Relaxed surfaces of HgAl4 (P21/m)

Miller indices refer to the conventional cell with roughly a = 4.0 Å, b = 4.0 Å, c = 33.7 Å, beta = 90.4°. A slab's termination, or an adsorbate's site, needn't be the most stable one. Unless it was free, the lattice is the bulk crystal's, which may come from another functional.

A (001) slab (24 Al and 6 Hg atoms), relaxed in r2SCAN with the first 26 atoms held:
30
Lattice="4.0002 0 0 0 4 0 0 0 46.2128" pbc="T T F"
Hg 1.662 3 10.257
Hg 3.897 1 11.68
Al 1.957 1 13.755
Al 3.961 3 13.757
Al 1.968 3 15.73
Al 3.966 1 15.754
Al 1.975 1 17.744
Al 3.976 3 17.745
Al 3.982 1 19.733
Al 1.982 3 19.732
Al 1.989 1 21.716
Al 3.988 3 21.718
Al 3.997 1 23.714
Al 1.997 3 23.71
Al 2.003 1 25.69
Al 0.003 3 25.686
Al 0.012 1 27.682
Al 2.011 3 27.684
Al 2.018 1 29.669
Al 0.018 3 29.667
Al 0.025 1 31.655
Al 2.026 3 31.656
Al 0.035 3 33.646
Al 2.032 1 33.67
Al 0.039 1 35.643
Al 2.044 3 35.645
Hg 0.942 3 6.833
Hg 3.026 1 8.299
Hg 0.031 3 37.806
Hg 2.03 1 38.988

A (001) slab with O added as an adsorbate (48 Al, 12 Hg and 1 O atoms), relaxed in r2SCAN with the first 56 atoms held:
61
Lattice="4.0002 4 0 -4.0002 4 0 0 0 46.2128" pbc="T T F"
Hg 0.942 3 5.583
Hg 0.942 7 5.583
Hg -0.974 1 7.049
Hg -0.974 5 7.049
Hg -2.338 3 9.007
Hg 1.662 3 9.007
Hg -0.104 1 10.43
Hg -0.104 5 10.43
Al -0.039 3 12.507
Al -2.044 5 12.505
Al 1.957 5 12.505
Al -0.039 7 12.507
Al -0.035 1 14.504
Al -2.032 3 14.48
Al 1.968 3 14.48
Al -0.035 5 14.504
Al -0.025 3 16.495
Al -2.026 5 16.494
Al 1.975 5 16.494
Al -0.025 7 16.495
Al -0.018 1 18.483
Al -2.018 3 18.482
Al 1.982 3 18.482
Al -0.018 5 18.483
Al -0.012 3 20.468
Al -2.011 5 20.466
Al 1.989 5 20.466
Al -0.012 7 20.468
Al -0.003 1 22.464
Al -2.003 3 22.46
Al 1.997 3 22.46
Al -0.003 5 22.464
Al 0.003 3 24.436
Al -1.997 5 24.44
Al 2.003 5 24.44
Al 0.003 7 24.436
Al 0.012 1 26.432
Al -1.989 3 26.434
Al 2.011 3 26.434
Al 0.012 5 26.432
Al 0.018 3 28.417
Al -1.982 5 28.419
Al 2.018 5 28.419
Al 0.018 7 28.417
Al 0.025 1 30.405
Al -1.975 3 30.406
Al 2.026 3 30.406
Al 0.025 5 30.405
Al 0.035 3 32.396
Al -1.968 5 32.42
Al 2.032 5 32.42
Al 0.035 7 32.396
Al 0.039 1 34.393
Al -1.957 3 34.395
Al 2.044 3 34.395
Al 0.039 5 34.393
Hg 0.646 3.109 36.576
Hg 0.016 7.059 36.572
Hg -1.911 4.956 37.724
Hg 2.141 5.231 37.729
O -0.819 3.112 38.199

A (001) slab with O added as an adsorbate (48 Al, 12 Hg and 1 O atoms), relaxed in r2SCAN with the first 56 atoms held:
61
Lattice="4.0002 4 0 -4.0002 4 0 0 0 46.2128" pbc="T T F"
Hg 0.942 3 5.583
Hg 0.942 7 5.583
Hg -0.974 1 7.049
Hg -0.974 5 7.049
Hg -2.338 3 9.007
Hg 1.662 3 9.007
Hg -0.104 1 10.43
Hg -0.104 5 10.43
Al -0.039 3 12.507
Al -2.044 5 12.505
Al 1.957 5 12.505
Al -0.039 7 12.507
Al -0.035 1 14.504
Al -2.032 3 14.48
Al 1.968 3 14.48
Al -0.035 5 14.504
Al -0.025 3 16.495
Al -2.026 5 16.494
Al 1.975 5 16.494
Al -0.025 7 16.495
Al -0.018 1 18.483
Al -2.018 3 18.482
Al 1.982 3 18.482
Al -0.018 5 18.483
Al -0.012 3 20.468
Al -2.011 5 20.466
Al 1.989 5 20.466
Al -0.012 7 20.468
Al -0.003 1 22.464
Al -2.003 3 22.46
Al 1.997 3 22.46
Al -0.003 5 22.464
Al 0.003 3 24.436
Al -1.997 5 24.44
Al 2.003 5 24.44
Al 0.003 7 24.436
Al 0.012 1 26.432
Al -1.989 3 26.434
Al 2.011 3 26.434
Al 0.012 5 26.432
Al 0.018 3 28.417
Al -1.982 5 28.419
Al 2.018 5 28.419
Al 0.018 7 28.417
Al 0.025 1 30.405
Al -1.975 3 30.406
Al 2.026 3 30.406
Al 0.025 5 30.405
Al 0.035 3 32.396
Al -1.968 5 32.42
Al 2.032 5 32.42
Al 0.035 7 32.396
Al 0.039 1 34.393
Al -1.957 3 34.395
Al 2.044 3 34.395
Al 0.039 5 34.393
Hg 0.022 3 36.437
Hg 0.06 7 36.438
O -1.96 3 37.701
Hg 2.039 4.69 37.855
Hg -1.961 5.31 37.855

A (001) slab with O added as an adsorbate (48 Al, 12 Hg and 1 O atoms), relaxed in r2SCAN with the first 54 atoms held:
61
Lattice="4.0002 4 0 -4.0002 4 0 0 0 46.2128" pbc="T T F"
Hg -1.97 5 5.975
Hg 2.03 5 5.975
Hg 0.031 3 7.157
Hg 0.031 7 7.157
Al 0.039 1 9.32
Al -1.957 3 9.318
Al 2.044 3 9.318
Al 0.039 5 9.32
Al 0.035 3 11.317
Al -1.968 5 11.292
Al 2.032 5 11.292
Al 0.035 7 11.317
Al 0.025 1 13.308
Al -1.975 3 13.307
Al 2.026 3 13.307
Al 0.025 5 13.308
Al 0.018 3 15.296
Al -1.982 5 15.294
Al 2.018 5 15.294
Al 0.018 7 15.296
Al 0.012 1 17.28
Al -1.989 3 17.279
Al 2.011 3 17.279
Al 0.012 5 17.28
Al 0.003 3 19.277
Al -1.997 5 19.273
Al 2.003 5 19.273
Al 0.003 7 19.277
Al -0.003 1 21.249
Al -0.003 5 21.249
Al -2.003 3 21.252
Al 1.997 3 21.252
Al -0.012 3 23.245
Al -2.011 5 23.247
Al 1.989 5 23.247
Al -0.012 7 23.245
Al -0.018 1 25.23
Al -2.018 3 25.231
Al 1.982 3 25.231
Al -0.018 5 25.23
Al -0.025 3 27.218
Al -2.026 5 27.219
Al 1.975 5 27.219
Al -0.025 7 27.218
Al -0.035 1 29.208
Al -2.032 3 29.233
Al 1.968 3 29.233
Al -0.035 5 29.208
Al -0.039 3 31.205
Al -2.044 5 31.208
Al 1.957 5 31.208
Al -0.039 7 31.205
Hg -0.104 1 33.283
Hg -0.104 5 33.283
Hg -2.384 3.062 34.533
Hg 1.775 3.077 34.939
Hg -0.676 1.506 36.259
Hg -1.301 4.015 37.209
Hg -0.332 6.398 37.623
O -3.55 4.33 37.71
Hg 0.97 2.908 39.115

A (001) slab (48 Al and 12 Hg atoms), relaxed in r2SCAN with the first 56 atoms held:
60
Lattice="4.0002 4 0 -4.0002 4 0 0 0 46.2128" pbc="T T F"
Hg 0.942 3 5.583
Hg 0.942 7 5.583
Hg -0.974 1 7.049
Hg -0.974 5 7.049
Hg -2.338 3 9.007
Hg 1.662 3 9.007
Hg -0.104 1 10.43
Hg -0.104 5 10.43
Al -0.039 3 12.507
Al -2.044 5 12.505
Al 1.957 5 12.505
Al -0.039 7 12.507
Al -0.035 1 14.504
Al -2.032 3 14.48
Al 1.968 3 14.48
Al -0.035 5 14.504
Al -0.025 3 16.495
Al -2.026 5 16.494
Al 1.975 5 16.494
Al -0.025 7 16.495
Al -0.018 1 18.483
Al -2.018 3 18.482
Al 1.982 3 18.482
Al -0.018 5 18.483
Al -0.012 3 20.468
Al -2.011 5 20.466
Al 1.989 5 20.466
Al -0.012 7 20.468
Al -0.003 1 22.464
Al -2.003 3 22.46
Al 1.997 3 22.46
Al -0.003 5 22.464
Al 0.003 3 24.436
Al -1.997 5 24.44
Al 2.003 5 24.44
Al 0.003 7 24.436
Al 0.012 1 26.432
Al -1.989 3 26.434
Al 2.011 3 26.434
Al 0.012 5 26.432
Al 0.018 3 28.417
Al -1.982 5 28.419
Al 2.018 5 28.419
Al 0.018 7 28.417
Al 0.025 1 30.405
Al -1.975 3 30.406
Al 2.026 3 30.406
Al 0.025 5 30.405
Al 0.035 3 32.396
Al -1.968 5 32.42
Al 2.032 5 32.42
Al 0.035 7 32.396
Al 0.039 1 34.393
Al -1.957 3 34.395
Al 2.044 3 34.395
Al 0.039 5 34.393
Hg 0.076 2.999 36.553
Hg 0.08 6.999 36.555
Hg -1.911 4.998 37.756
Hg 2.09 5 37.757
